Relaxed surfaces of FeWN2 (P63/mmc)

Miller indices refer to the conventional cell with roughly a = 2.9 Å, c = 10.9 Å. A slab's termination, or an adsorbate's site, needn't be the most stable one. Unless it was free, the lattice is the bulk crystal's, which may come from another functional.

A (10-14) slab (10 Fe, 20 N and 10 W atoms, net moment 1.8 μB), relaxed in r2SCAN:
40
Lattice="2.8699 0 0 0 14.8348 0 0 0 22.8307" pbc="T T F"
N 0 14.252 7.356
N 1.435 2.6 7.475
N 0 9.09 7.691
W 1.435 0.675 7.828
W 1.435 7.641 7.836
Fe 0 3.873 7.94
Fe 0 10.997 7.96
N 1.435 5.6 8.176
N 1.435 12.078 9.088
N 0 0.909 9.348
W 0 13.606 9.407
Fe 1.435 9.784 9.466
Fe 1.435 2.57 9.644
W 0 6.057 9.659
N 1.435 7.629 9.824
N 0 4.043 10.13
N 1.435 13.931 10.909
N 0 10.326 11.036
W 1.435 11.874 11.223
Fe 0 0.755 11.415
Fe 0 8.172 11.415
W 1.435 4.471 11.608
N 0 6.018 11.795
N 1.435 2.414 11.921
N 0 12.301 12.701
N 1.435 8.716 13.007
W 0 10.287 13.172
Fe 1.435 13.775 13.187
W 0 2.739 13.424
Fe 1.435 6.56 13.364
N 0 0.601 13.483
N 1.435 4.266 13.743
N 1.435 10.745 14.655
Fe 0 5.348 14.87
Fe 0 12.472 14.891
W 1.435 0.835 15.003
W 1.435 8.704 14.994
N 0 7.254 15.14
N 1.435 13.745 15.356
N 0 2.092 15.475

A (10-14) slab with H added as an adsorbate (30 Fe, 1 H, 60 N and 30 W atoms, net moment 5 μB), relaxed in r2SCAN with the first 66 atoms held:
121
Lattice="8.6097 0 0 0 14.8348 0 0 0 22.8307" pbc="T T F"
N 0 14.252 6.106
N 2.87 14.252 6.106
N 5.74 14.252 6.106
N 1.435 2.6 6.225
N 4.305 2.6 6.225
N 7.175 2.6 6.225
N 0 9.09 6.441
N 2.87 9.09 6.441
N 5.74 9.09 6.441
W 1.435 0.675 6.578
W 4.305 0.675 6.578
W 7.175 0.675 6.578
W 1.435 7.641 6.586
W 4.305 7.641 6.586
W 7.175 7.641 6.586
Fe 0 3.873 6.69
Fe 2.87 3.873 6.69
Fe 5.74 3.873 6.69
Fe 0 10.997 6.71
Fe 2.87 10.997 6.71
Fe 5.74 10.997 6.71
N 1.435 5.6 6.926
N 4.305 5.6 6.926
N 7.175 5.6 6.926
N 1.435 12.078 7.838
N 4.305 12.078 7.838
N 7.175 12.078 7.838
N 0 0.909 8.098
N 2.87 0.909 8.098
N 5.74 0.909 8.098
Fe 1.435 9.784 8.216
Fe 4.305 9.784 8.216
Fe 7.175 9.784 8.216
W 0 13.606 8.157
W 2.87 13.606 8.157
W 5.74 13.606 8.157
Fe 1.435 2.57 8.394
Fe 4.305 2.57 8.394
Fe 7.175 2.57 8.394
W 0 6.057 8.409
W 2.87 6.057 8.409
W 5.74 6.057 8.409
N 1.435 7.629 8.574
N 4.305 7.629 8.574
N 7.175 7.629 8.574
N 0 4.043 8.88
N 2.87 4.043 8.88
N 5.74 4.043 8.88
N 1.435 13.931 9.659
N 4.305 13.931 9.659
N 7.175 13.931 9.659
N 0 10.326 9.786
N 2.87 10.326 9.786
N 5.74 10.326 9.786
W 1.435 11.874 9.973
W 4.305 11.874 9.973
W 7.175 11.874 9.973
Fe 0 0.755 10.165
Fe 2.87 0.755 10.165
Fe 5.74 0.755 10.165
Fe 0 8.172 10.165
Fe 2.87 8.172 10.165
Fe 5.74 8.172 10.165
W 1.435 4.471 10.358
W 4.305 4.471 10.358
W 7.175 4.471 10.358
N 0 6.016 10.542
N 2.868 6.019 10.545
N 5.742 6.019 10.545
N 1.436 2.411 10.667
N 4.305 2.413 10.667
N 7.174 2.411 10.667
N 0 12.302 11.45
N 2.871 12.303 11.451
N 5.739 12.303 11.451
N 1.433 8.732 11.761
N 4.305 8.723 11.765
N 7.177 8.732 11.761
W 0 10.288 11.921
W 2.869 10.289 11.927
W 5.741 10.289 11.927
Fe 1.434 13.781 11.929
Fe 4.305 13.772 11.946
Fe 7.176 13.781 11.929
Fe 1.409 6.576 12.124
Fe 4.305 6.573 12.103
Fe 7.201 6.576 12.124
N 0 0.6 12.23
N 2.871 0.599 12.23
N 5.738 0.599 12.23
W 0 2.734 12.17
W 2.871 2.736 12.171
W 5.738 2.736 12.171
N 1.441 4.256 12.49
N 4.305 4.264 12.492
N 7.169 4.256 12.49
N 1.444 10.757 13.384
N 4.305 10.753 13.409
N 7.166 10.757 13.384
Fe 0 5.3 13.606
Fe 2.862 5.359 13.606
Fe 5.748 5.359 13.606
Fe 0 12.485 13.635
Fe 2.881 12.473 13.646
Fe 5.728 12.473 13.646
W 1.436 0.834 13.751
W 4.305 0.836 13.753
W 7.174 0.834 13.751
N 0 7.203 13.769
W 1.432 8.712 13.769
W 4.305 8.708 13.76
W 7.178 8.712 13.769
N 2.872 7.269 13.893
N 5.738 7.269 13.893
N 1.438 13.751 14.103
N 4.305 13.761 14.119
N 7.172 13.751 14.103
N 0 2.087 14.227
N 2.869 2.088 14.227
N 5.741 2.088 14.227
H 0 9.336 14.857

A (10-14) slab with H added as an adsorbate (30 Fe, 1 H, 60 N and 30 W atoms, net moment 5 μB), relaxed in r2SCAN with the first 66 atoms held:
121
Lattice="8.6097 0 0 0 14.8348 0 0 0 22.8307" pbc="T T F"
N 0 14.252 6.106
N 2.87 14.252 6.106
N 5.74 14.252 6.106
N 1.435 2.6 6.225
N 4.305 2.6 6.225
N 7.175 2.6 6.225
N 0 9.09 6.441
N 2.87 9.09 6.441
N 5.74 9.09 6.441
W 1.435 0.675 6.578
W 4.305 0.675 6.578
W 7.175 0.675 6.578
W 1.435 7.641 6.586
W 4.305 7.641 6.586
W 7.175 7.641 6.586
Fe 0 3.873 6.69
Fe 2.87 3.873 6.69
Fe 5.74 3.873 6.69
Fe 0 10.997 6.71
Fe 2.87 10.997 6.71
Fe 5.74 10.997 6.71
N 1.435 5.6 6.926
N 4.305 5.6 6.926
N 7.175 5.6 6.926
N 1.435 12.078 7.838
N 4.305 12.078 7.838
N 7.175 12.078 7.838
N 0 0.909 8.098
N 2.87 0.909 8.098
N 5.74 0.909 8.098
Fe 1.435 9.784 8.216
Fe 4.305 9.784 8.216
Fe 7.175 9.784 8.216
W 0 13.606 8.157
W 2.87 13.606 8.157
W 5.74 13.606 8.157
Fe 1.435 2.57 8.394
Fe 4.305 2.57 8.394
Fe 7.175 2.57 8.394
W 0 6.057 8.409
W 2.87 6.057 8.409
W 5.74 6.057 8.409
N 1.435 7.629 8.574
N 4.305 7.629 8.574
N 7.175 7.629 8.574
N 0 4.043 8.88
N 2.87 4.043 8.88
N 5.74 4.043 8.88
N 1.435 13.931 9.659
N 4.305 13.931 9.659
N 7.175 13.931 9.659
N 0 10.326 9.786
N 2.87 10.326 9.786
N 5.74 10.326 9.786
W 1.435 11.874 9.973
W 4.305 11.874 9.973
W 7.175 11.874 9.973
Fe 0 0.755 10.165
Fe 2.87 0.755 10.165
Fe 5.74 0.755 10.165
Fe 0 8.172 10.165
Fe 2.87 8.172 10.165
Fe 5.74 8.172 10.165
W 1.435 4.471 10.358
W 4.305 4.471 10.358
W 7.175 4.471 10.358
N 0 6.019 10.542
N 2.87 6.018 10.543
N 5.739 6.018 10.543
N 1.436 2.413 10.671
N 4.305 2.418 10.676
N 7.174 2.413 10.671
N 0 12.302 11.45
N 2.869 12.306 11.452
N 5.741 12.306 11.452
N 1.436 8.717 11.756
N 4.305 8.721 11.752
N 7.174 8.717 11.756
W 0 10.287 11.922
W 2.87 10.29 11.92
W 5.74 10.29 11.92
Fe 1.414 13.814 11.875
Fe 7.196 13.814 11.875
Fe 4.305 13.755 11.958
Fe 1.455 6.576 12.094
Fe 4.305 6.556 12.127
Fe 7.155 6.576 12.094
N 2.877 0.605 12.23
N 5.733 0.605 12.23
W 0 2.749 12.165
W 2.867 2.744 12.182
W 5.743 2.744 12.182
N 0 0.64 12.288
N 1.43 4.264 12.49
N 4.305 4.274 12.494
N 7.179 4.264 12.49
N 1.436 10.743 13.401
N 7.173 10.743 13.401
N 4.305 10.751 13.41
Fe 2.841 5.343 13.622
Fe 5.769 5.343 13.622
Fe 0 5.393 13.592
Fe 2.897 12.449 13.648
Fe 5.713 12.449 13.648
Fe 0 12.478 13.622
W 1.483 0.773 13.735
W 7.127 0.773 13.735
W 4.305 0.85 13.748
W 1.444 8.705 13.745
W 4.305 8.706 13.743
W 7.165 8.705 13.745
N 2.877 7.249 13.879
N 5.733 7.249 13.879
N 0 7.277 13.919
N 1.464 13.724 14.12
N 7.146 13.724 14.12
N 4.305 13.752 14.105
N 2.858 2.114 14.231
N 5.752 2.114 14.231
N 0 2.107 14.275
H 0 2.759 15.053

A (10-14) slab (30 Fe, 60 N and 30 W atoms, net moment 5.7 μB), relaxed in r2SCAN with the first 66 atoms held:
120
Lattice="8.6097 0 0 0 14.8348 0 0 0 22.8307" pbc="T T F"
N 0 14.252 6.106
N 2.87 14.252 6.106
N 5.74 14.252 6.106
N 1.435 2.6 6.225
N 4.305 2.6 6.225
N 7.175 2.6 6.225
N 0 9.09 6.441
N 2.87 9.09 6.441
N 5.74 9.09 6.441
W 1.435 0.675 6.578
W 4.305 0.675 6.578
W 7.175 0.675 6.578
W 1.435 7.641 6.586
W 4.305 7.641 6.586
W 7.175 7.641 6.586
Fe 0 3.873 6.69
Fe 2.87 3.873 6.69
Fe 5.74 3.873 6.69
Fe 0 10.997 6.71
Fe 2.87 10.997 6.71
Fe 5.74 10.997 6.71
N 1.435 5.6 6.926
N 4.305 5.6 6.926
N 7.175 5.6 6.926
N 1.435 12.078 7.838
N 4.305 12.078 7.838
N 7.175 12.078 7.838
N 0 0.909 8.098
N 2.87 0.909 8.098
N 5.74 0.909 8.098
Fe 1.435 9.784 8.216
Fe 4.305 9.784 8.216
Fe 7.175 9.784 8.216
W 0 13.606 8.157
W 2.87 13.606 8.157
W 5.74 13.606 8.157
Fe 1.435 2.57 8.394
Fe 4.305 2.57 8.394
Fe 7.175 2.57 8.394
W 0 6.057 8.409
W 2.87 6.057 8.409
W 5.74 6.057 8.409
N 1.435 7.629 8.574
N 4.305 7.629 8.574
N 7.175 7.629 8.574
N 0 4.043 8.88
N 2.87 4.043 8.88
N 5.74 4.043 8.88
N 1.435 13.931 9.659
N 4.305 13.931 9.659
N 7.175 13.931 9.659
N 0 10.326 9.786
N 2.87 10.326 9.786
N 5.74 10.326 9.786
W 1.435 11.874 9.973
W 4.305 11.874 9.973
W 7.175 11.874 9.973
Fe 0 0.755 10.165
Fe 2.87 0.755 10.165
Fe 5.74 0.755 10.165
Fe 0 8.172 10.165
Fe 2.87 8.172 10.165
Fe 5.74 8.172 10.165
W 1.435 4.471 10.358
W 4.305 4.471 10.358
W 7.175 4.471 10.358
N 0 6.019 10.546
N 2.87 6.018 10.546
N 5.74 6.018 10.546
N 1.435 2.413 10.669
N 4.305 2.413 10.67
N 7.174 2.413 10.669
N 0 12.301 11.452
N 2.87 12.3 11.452
N 5.74 12.3 11.452
N 1.434 8.716 11.755
N 4.305 8.714 11.756
N 7.176 8.716 11.755
W 0 10.288 11.921
W 2.87 10.287 11.922
W 5.74 10.287 11.922
Fe 1.436 13.779 11.931
Fe 4.305 13.774 11.939
Fe 7.173 13.779 11.931
Fe 1.432 6.558 12.118
Fe 4.305 6.559 12.115
Fe 7.178 6.558 12.118
N 0 0.601 12.229
N 2.87 0.6 12.231
N 5.74 0.6 12.231
W 0 2.738 12.172
W 2.87 2.739 12.173
W 5.74 2.739 12.173
N 1.436 4.265 12.492
N 4.305 4.264 12.493
N 7.174 4.265 12.492
N 1.434 10.745 13.404
N 4.305 10.742 13.404
N 7.176 10.745 13.404
Fe 0 5.339 13.62
Fe 2.875 5.348 13.622
Fe 5.735 5.348 13.622
Fe 0 12.468 13.64
Fe 2.869 12.472 13.641
Fe 5.74 12.472 13.641
W 1.43 8.703 13.743
W 4.305 8.7 13.743
W 7.179 8.703 13.743
W 1.434 0.833 13.751
W 4.305 0.834 13.753
W 7.176 0.833 13.751
N 0 7.247 13.884
N 2.867 7.254 13.891
N 5.743 7.254 13.891
N 1.433 13.753 14.105
N 4.305 13.756 14.111
N 7.177 13.753 14.105
N 0 2.09 14.225
N 2.869 2.084 14.229
N 5.74 2.084 14.229

A (10-14) slab with S added as an adsorbate (30 Fe, 60 N, 1 S and 30 W atoms, net moment 5.6 μB), relaxed in r2SCAN with the first 66 atoms held:
121
Lattice="8.6097 0 0 0 14.8348 0 0 0 22.8307" pbc="T T F"
N 0 14.252 6.106
N 2.87 14.252 6.106
N 5.74 14.252 6.106
N 1.435 2.6 6.225
N 4.305 2.6 6.225
N 7.175 2.6 6.225
N 0 9.09 6.441
N 2.87 9.09 6.441
N 5.74 9.09 6.441
W 1.435 0.675 6.578
W 4.305 0.675 6.578
W 7.175 0.675 6.578
W 1.435 7.641 6.586
W 4.305 7.641 6.586
W 7.175 7.641 6.586
Fe 0 3.873 6.69
Fe 2.87 3.873 6.69
Fe 5.74 3.873 6.69
Fe 0 10.997 6.71
Fe 2.87 10.997 6.71
Fe 5.74 10.997 6.71
N 1.435 5.6 6.926
N 4.305 5.6 6.926
N 7.175 5.6 6.926
N 1.435 12.078 7.838
N 4.305 12.078 7.838
N 7.175 12.078 7.838
N 0 0.909 8.098
N 2.87 0.909 8.098
N 5.74 0.909 8.098
Fe 1.435 9.784 8.216
Fe 4.305 9.784 8.216
Fe 7.175 9.784 8.216
W 0 13.606 8.157
W 2.87 13.606 8.157
W 5.74 13.606 8.157
Fe 1.435 2.57 8.394
Fe 4.305 2.57 8.394
Fe 7.175 2.57 8.394
W 0 6.057 8.409
W 2.87 6.057 8.409
W 5.74 6.057 8.409
N 1.435 7.629 8.574
N 4.305 7.629 8.574
N 7.175 7.629 8.574
N 0 4.043 8.88
N 2.87 4.043 8.88
N 5.74 4.043 8.88
N 1.435 13.931 9.659
N 4.305 13.931 9.659
N 7.175 13.931 9.659
N 0 10.326 9.786
N 2.87 10.326 9.786
N 5.74 10.326 9.786
W 1.435 11.874 9.973
W 4.305 11.874 9.973
W 7.175 11.874 9.973
Fe 0 0.755 10.165
Fe 2.87 0.755 10.165
Fe 5.74 0.755 10.165
Fe 0 8.172 10.165
Fe 2.87 8.172 10.165
Fe 5.74 8.172 10.165
W 1.435 4.471 10.358
W 4.305 4.471 10.358
W 7.175 4.471 10.358
N 2.874 6.019 10.54
N 5.74 6.012 10.535
N 8.606 6.019 10.541
N 1.435 2.412 10.672
N 4.307 2.414 10.672
N 7.173 2.414 10.672
N 5.74 12.301 11.449
N 0.002 12.306 11.451
N 2.868 12.306 11.451
N 4.302 8.752 11.748
N 7.178 8.752 11.748
N 1.435 8.709 11.771
Fe 1.437 13.892 11.78
W 2.871 10.281 11.923
W 5.74 10.288 11.925
W 8.608 10.281 11.923
Fe 4.316 13.75 11.98
Fe 7.165 13.75 11.981
Fe 1.436 6.582 12.084
Fe 4.329 6.624 12.094
Fe 7.149 6.625 12.093
N 2.88 0.599 12.23
N 5.74 0.596 12.237
N 8.6 0.599 12.229
W 0.001 2.737 12.178
W 2.869 2.737 12.178
W 5.74 2.734 12.175
N 4.297 4.248 12.493
N 7.183 4.248 12.493
N 1.435 4.275 12.502
N 1.435 10.725 13.4
N 4.279 10.768 13.366
N 7.2 10.768 13.367
Fe 5.742 5.328 13.571
Fe 2.917 5.391 13.587
Fe 8.56 5.392 13.587
N 5.739 7.232 13.601
W 1.435 0.81 13.736
Fe 2.915 12.463 13.652
Fe 5.742 12.473 13.676
Fe 8.561 12.461 13.654
W 4.301 0.839 13.762
W 7.179 0.839 13.762
W 1.435 8.702 13.769
N 2.878 7.293 13.915
N 8.602 7.293 13.916
W 4.307 8.741 13.851
W 7.172 8.741 13.851
N 1.434 13.696 13.998
N 4.308 13.765 14.139
N 7.172 13.767 14.141
N 0.011 2.081 14.224
N 2.859 2.081 14.224
N 5.74 2.083 14.24
S 5.739 9.326 15.662

A (10-14) slab (30 Fe, 60 N and 30 W atoms, net moment 5.9 μB), relaxed in r2SCAN with the first 66 atoms held:
120
Lattice="8.6097 0 0 0 14.8348 0 0 0 22.8307" pbc="T T F"
N 0 14.252 6.106
N 2.87 14.252 6.106
N 5.74 14.252 6.106
N 1.435 2.6 6.225
N 4.305 2.6 6.225
N 7.175 2.6 6.225
N 0 9.09 6.441
N 2.87 9.09 6.441
N 5.74 9.09 6.441
W 1.435 0.675 6.578
W 4.305 0.675 6.578
W 7.175 0.675 6.578
W 1.435 7.641 6.586
W 4.305 7.641 6.586
W 7.175 7.641 6.586
Fe 0 3.873 6.69
Fe 2.87 3.873 6.69
Fe 5.74 3.873 6.69
Fe 0 10.997 6.71
Fe 2.87 10.997 6.71
Fe 5.74 10.997 6.71
N 1.435 5.6 6.926
N 4.305 5.6 6.926
N 7.175 5.6 6.926
N 1.435 12.078 7.838
N 4.305 12.078 7.838
N 7.175 12.078 7.838
N 0 0.909 8.098
N 2.87 0.909 8.098
N 5.74 0.909 8.098
Fe 1.435 9.784 8.216
Fe 4.305 9.784 8.216
Fe 7.175 9.784 8.216
W 0 13.606 8.157
W 2.87 13.606 8.157
W 5.74 13.606 8.157
Fe 1.435 2.57 8.394
Fe 4.305 2.57 8.394
Fe 7.175 2.57 8.394
W 0 6.057 8.409
W 2.87 6.057 8.409
W 5.74 6.057 8.409
N 1.435 7.629 8.574
N 4.305 7.629 8.574
N 7.175 7.629 8.574
N 0 4.043 8.88
N 2.87 4.043 8.88
N 5.74 4.043 8.88
N 1.435 13.931 9.659
N 4.305 13.931 9.659
N 7.175 13.931 9.659
N 0 10.326 9.786
N 2.87 10.326 9.786
N 5.74 10.326 9.786
W 1.435 11.874 9.973
W 4.305 11.874 9.973
W 7.175 11.874 9.973
Fe 0 0.755 10.165
Fe 2.87 0.755 10.165
Fe 5.74 0.755 10.165
Fe 0 8.172 10.165
Fe 2.87 8.172 10.165
Fe 5.74 8.172 10.165
W 1.435 4.471 10.358
W 4.305 4.471 10.358
W 7.175 4.471 10.358
N 0 6.018 10.545
N 2.87 6.018 10.545
N 5.74 6.019 10.546
N 1.435 2.412 10.671
N 4.308 2.416 10.672
N 7.172 2.416 10.672
N 0.001 12.308 11.453
N 2.868 12.308 11.453
N 5.74 12.303 11.451
N 1.435 8.709 11.753
N 4.307 8.722 11.756
N 7.173 8.723 11.755
Fe 1.435 13.908 11.765
W 0.002 10.288 11.922
W 2.868 10.288 11.922
W 5.74 10.293 11.923
Fe 4.311 13.756 11.979
Fe 7.169 13.756 11.978
Fe 1.435 6.556 12.112
Fe 4.306 6.561 12.118
Fe 7.174 6.561 12.118
N 2.881 0.605 12.231
N 5.74 0.6 12.238
N 8.598 0.605 12.231
W -0.001 2.739 12.176
W 2.871 2.739 12.176
W 5.74 2.739 12.176
N 1.435 4.266 12.495
N 4.303 4.264 12.493
N 7.176 4.264 12.493
N 1.435 10.723 13.402
N 4.301 10.753 13.409
N 7.179 10.753 13.409
Fe 0.002 5.349 13.622
Fe 2.868 5.35 13.622
Fe 5.74 5.337 13.617
Fe 2.923 12.46 13.65
Fe 8.556 12.46 13.65
W 1.435 0.81 13.735
W 1.435 8.693 13.74
W 4.317 8.705 13.744
W 7.163 8.706 13.744
Fe 5.739 12.467 13.66
W 4.303 0.843 13.762
W 7.177 0.843 13.762
N 5.74 7.244 13.872
N 2.879 7.255 13.894
N 8.6 7.255 13.892
N 1.435 13.701 14.006
N 4.311 13.771 14.143
N 7.168 13.771 14.143
N 0.011 2.087 14.225
N 2.858 2.087 14.225
N 5.739 2.093 14.238
